Relaxed structures: P42/mnm TaO2(100) on Pnma LaBO3(100)

6 cells of TaO2(100) on 2 of LaBO3(100), with [010] along [011]; the film is strained by +3.3% and −3.9% in the plane and +0.5% along its normal. The learned potential PET-MAD placed the film on the substrate, for up to three pairs of terminations. DFT then relaxed up to 6 Å on each side of the interface, with the rest of the substrate held and the rest of the film rigid, and the same atoms of each slab alone.

The interface (28 B, 28 La, 144 O and 30 Ta atoms), relaxed in r2SCAN+rVV10:
230
Lattice="5.1083 8.2355 0 -5.1083 8.2355 0 0 0 46.08" pbc="T T F"
O -3.827 8.929 6.808
O 1.281 8.929 6.808
B -3.83 10.283 6.78
B 1.278 10.283 6.78
O 0.103 2.777 6.897
O -2.655 11.013 6.906
O 0.103 11.012 6.897
O 2.453 11.013 6.906
La -1.281 9.13 7.613
La 3.827 9.13 7.613
La 1.278 4.703 7.772
La 1.278 12.938 7.772
O -2.464 6.813 8.507
O -0.085 6.809 8.509
O 2.645 6.813 8.507
O -0.085 15.045 8.509
O -1.277 4.757 8.578
B -1.275 6.138 8.571
O -1.277 12.993 8.578
B -1.275 14.374 8.571
O 0.087 1.466 9.635
B 1.276 2.144 9.607
O -2.643 9.701 9.64
O 0.087 9.701 9.635
O 2.465 9.701 9.64
B 1.276 10.379 9.607
O 1.278 3.523 9.738
O 1.278 11.758 9.738
La -3.83 7.559 10.446
La 1.278 7.559 10.446
La -1.277 3.436 10.617
La -1.277 11.671 10.617
O -1.275 7.643 11.417
O 3.833 7.643 11.417
O -2.463 5.583 11.48
O -0.093 5.58 11.48
O 2.646 5.583 11.48
B -1.277 6.281 11.503
B 3.831 6.281 11.503
O -0.093 13.816 11.48
O 0.091 2.663 12.511
B -3.831 10.202 12.487
B 1.277 10.202 12.487
O -2.645 10.899 12.511
O 0.091 10.899 12.511
O 2.463 10.899 12.511
O -3.831 8.834 12.572
O 1.277 8.834 12.572
La 1.277 4.814 13.412
La 1.277 13.05 13.412
La -1.277 8.932 13.491
La 3.831 8.932 13.491
O -1.277 4.716 14.33
O -1.277 12.952 14.33
B -1.277 6.084 14.415
O -2.463 6.781 14.392
O -0.091 6.781 14.392
O 2.645 6.781 14.392
B -1.277 14.32 14.415
O -0.091 15.016 14.392
O 0.091 1.454 15.414
B 1.277 2.151 15.39
O -2.645 9.69 15.414
O 0.091 9.69 15.414
O 2.463 9.69 15.414
B 1.277 10.387 15.39
O 1.277 3.519 15.475
O 1.277 11.755 15.475
La -3.831 7.539 16.315
La 1.277 7.539 16.315
La -1.277 3.421 16.394
La -1.277 11.657 16.394
O -1.277 7.637 17.233
O 3.831 7.637 17.233
O -2.463 5.572 17.295
O -0.091 5.572 17.295
O 2.645 5.572 17.295
B -1.277 6.269 17.318
B 3.831 6.269 17.318
O -0.091 13.808 17.295
O 0.091 2.663 18.317
B -3.831 10.202 18.294
B 1.277 10.202 18.294
O -2.645 10.899 18.317
O 0.091 10.899 18.317
O 2.463 10.899 18.317
O -3.831 8.834 18.379
O 1.277 8.834 18.379
La 1.277 4.814 19.218
La 1.277 13.05 19.218
La -1.277 8.932 19.297
La 3.831 8.932 19.297
O -1.277 4.716 20.136
O -1.277 12.952 20.136
B -1.277 6.084 20.221
O -2.463 6.781 20.198
O -0.091 6.781 20.198
O 2.645 6.781 20.198
B -1.277 14.32 20.221
O -0.091 15.016 20.198
O 0.092 1.448 21.209
B 1.288 2.14 21.206
B 1.265 10.344 21.23
O 1.268 3.509 21.278
O 2.459 9.642 21.27
O -2.647 9.681 21.255
O 0.08 9.671 21.265
O 1.308 11.715 21.274
La -1.276 3.382 22.127
La -3.889 7.513 22.097
La 1.354 7.459 22.202
La -1.306 11.775 22.226
O -2.44 5.571 22.895
O -0.098 13.782 22.964
O -0.074 5.504 23.072
B -1.249 6.238 23.137
O -1.212 7.608 23.097
O 3.808 7.63 23.206
O 2.619 5.548 23.444
B -1.227 14.453 23.6
O 0.034 2.574 24.136
O 0.157 10.947 24.093
B -3.864 10.164 24.157
B 1.317 10.214 24.2
O -2.709 10.913 24.153
O -3.823 8.794 24.28
O 1.29 8.845 24.292
O 2.517 10.888 24.302
La 1.462 13.087 24.854
La -1.291 9.118 24.951
O -0.784 14.463 25.111
La 0.859 4.715 25.197
La 3.816 8.831 25.172
O -1.418 5.842 25.324
B -1.129 13.572 26.128
B -1.228 6.595 26.449
O -0.207 12.66 26.565
O 2.727 5.419 26.697
O -2.111 7.606 26.795
O -0.395 3.237 26.942
O 0.035 6.514 27.003
O -0.186 9.382 27.121
O -2.958 10.285 27.14
O 2.531 8.243 27.187
O -2.83 4.889 27.28
O -0.071 15.059 27.545
Ta -1.797 9.115 28.237
Ta 3.099 6.683 28.308
Ta 0.781 7.945 28.313
Ta 0.675 13.508 28.346
Ta -1.737 3.633 28.396
Ta 0.688 2.426 28.485
O 3.908 10.095 29.101
O -3.659 8.928 29.214
O 1.455 11.727 29.198
O -1.076 13.125 29.182
O 1.462 6.242 29.316
O -1.096 7.617 29.323
O -1.113 10.323 29.619
O 1.504 3.579 29.725
O -1.069 4.848 29.677
O -3.595 6.256 29.798
O 3.991 7.461 29.845
O 1.435 9.027 29.809
Ta 0.617 10.684 30.748
Ta 0.637 5.215 30.819
Ta -1.743 6.464 30.817
Ta -4.494 7.935 30.798
Ta 3.353 9.171 30.814
Ta -1.7 11.968 30.751
O 2.575 5.407 31.73
O -2.559 8.143 31.743
O 2.564 10.899 31.698
O 0.022 12.378 31.741
O -0.014 1.399 31.751
O 0.006 6.876 31.775
O -2.572 10.905 32.218
O 0.048 4.047 32.281
O -2.575 5.442 32.295
O 2.501 8.151 32.257
O 0.024 9.558 32.282
O 0.056 15.062 32.333
Ta 0.742 2.402 33.26
Ta -1.812 3.775 33.26
Ta 3.296 6.52 33.26
Ta 0.742 7.893 33.26
Ta -1.812 9.265 33.26
Ta 0.742 13.383 33.26
O -1.072 2.125 34.262
O 1.482 6.243 34.262
O -1.072 7.616 34.262
O -3.626 8.988 34.262
O 1.482 11.733 34.262
O -1.072 13.106 34.262
O 1.474 3.466 34.789
O -1.08 4.839 34.789
O -3.634 6.211 34.789
O 4.028 7.584 34.789
O 1.474 8.956 34.789
O -1.08 10.329 34.789
Ta 0.755 5.164 35.737
Ta -1.799 6.537 35.737
Ta -4.354 7.91 35.737
Ta 3.309 9.282 35.737
Ta 0.755 10.655 35.737
Ta -1.799 12.027 35.737
O 0.053 1.41 36.706
O 2.607 5.528 36.706
O 0.052 6.9 36.706
O -2.502 8.273 36.706
O 2.607 11.018 36.706
O 0.053 12.39 36.706
O 0.141 4.271 37.467
O -2.413 5.643 37.467
O 2.695 8.389 37.467
O 0.141 9.761 37.467
O -2.413 11.134 37.467
O 0.141 15.252 37.467
Ta 0.793 2.459 38.105
Ta -1.761 3.832 38.105
Ta 3.347 6.577 38.105
Ta 0.793 7.95 38.105
Ta -1.761 9.322 38.105
Ta 0.793 13.44 38.105
O -0.709 2.715 39.299
O 1.846 6.833 39.299
O -0.708 8.205 39.299
O -3.263 9.578 39.299
O 1.846 12.323 39.299
O -0.709 13.696 39.299

The strained slab of P42/mnm TaO2(100) alone (60 O and 30 Ta atoms), relaxed in r2SCAN+rVV10:
90
Lattice="5.1083 8.2355 0 -5.1083 8.2355 0 0 0 25.6" pbc="T T F"
O 2 7.405 6.572
O -0.326 3.298 6.885
O -2.923 5.038 6.873
O -0.188 9.1 6.854
O -3.038 10.315 6.942
O -0.242 14.715 6.977
Ta -1.843 3.78 7.85
Ta -1.77 9.258 7.84
Ta 3.074 6.502 7.864
Ta 0.814 7.841 8.077
Ta 0.687 13.495 8.054
Ta 0.586 2.136 8.304
O -1.166 7.469 8.634
O 1.344 11.664 8.638
O -1.197 12.967 8.596
O 1.331 5.949 8.671
O -3.54 8.685 8.715
O 3.677 10.293 8.719
O -1.144 4.766 9.272
O 3.926 7.502 9.303
O -1.145 10.283 9.274
O 1.433 9.001 9.431
O 1.379 3.35 9.454
O -3.655 6.193 9.471
Ta -4.51 7.977 10.341
Ta 0.6 5.188 10.385
Ta -1.695 6.477 10.372
Ta 3.416 9.196 10.368
Ta 0.605 10.725 10.363
Ta -1.709 11.968 10.353
O 2.55 5.44 11.29
O 0.048 6.886 11.347
O -2.526 8.169 11.294
O 2.551 10.933 11.29
O 0.006 12.415 11.34
O -0.006 1.351 11.471
O 0.015 4.054 11.892
O -2.56 5.461 11.872
O 2.55 8.195 11.872
O -0.003 9.577 11.879
O -2.57 10.924 11.851
O 0 15.069 11.892
Ta 0.741 2.428 12.845
Ta -1.813 3.8 12.845
Ta 3.295 6.545 12.845
Ta 0.741 7.918 12.845
Ta -1.813 9.29 12.845
Ta 0.741 13.408 12.845
O -1.074 2.151 13.846
O 1.481 6.268 13.846
O -1.074 7.641 13.846
O -3.628 9.014 13.846
O 1.481 11.759 13.846
O -1.074 13.131 13.846
O 1.473 3.491 14.374
O -1.081 4.864 14.374
O -3.635 6.236 14.374
O 4.027 7.609 14.374
O 1.473 8.982 14.374
O -1.081 10.354 14.374
Ta 0.753 5.19 15.321
Ta -1.801 6.562 15.321
Ta -4.355 7.935 15.321
Ta 3.308 9.307 15.321
Ta 0.753 10.68 15.321
Ta -1.801 12.053 15.321
O 0.051 1.435 16.291
O 2.605 5.553 16.291
O 0.051 6.925 16.291
O -2.503 8.298 16.291
O 2.605 11.043 16.291
O 0.051 12.416 16.291
O 0.139 4.296 17.051
O -2.415 5.669 17.051
O 2.694 8.414 17.051
O 0.14 9.786 17.051
O -2.415 11.159 17.051
O 0.139 15.277 17.051
Ta 0.792 2.485 17.689
Ta -1.762 3.857 17.689
Ta 3.346 6.602 17.689
Ta 0.792 7.975 17.689
Ta -1.762 9.348 17.689
Ta 0.792 13.465 17.689
O -0.71 2.74 18.883
O 1.844 6.858 18.883
O -0.71 8.231 18.883
O -3.264 9.603 18.883
O 1.844 12.348 18.883
O -0.71 13.721 18.883
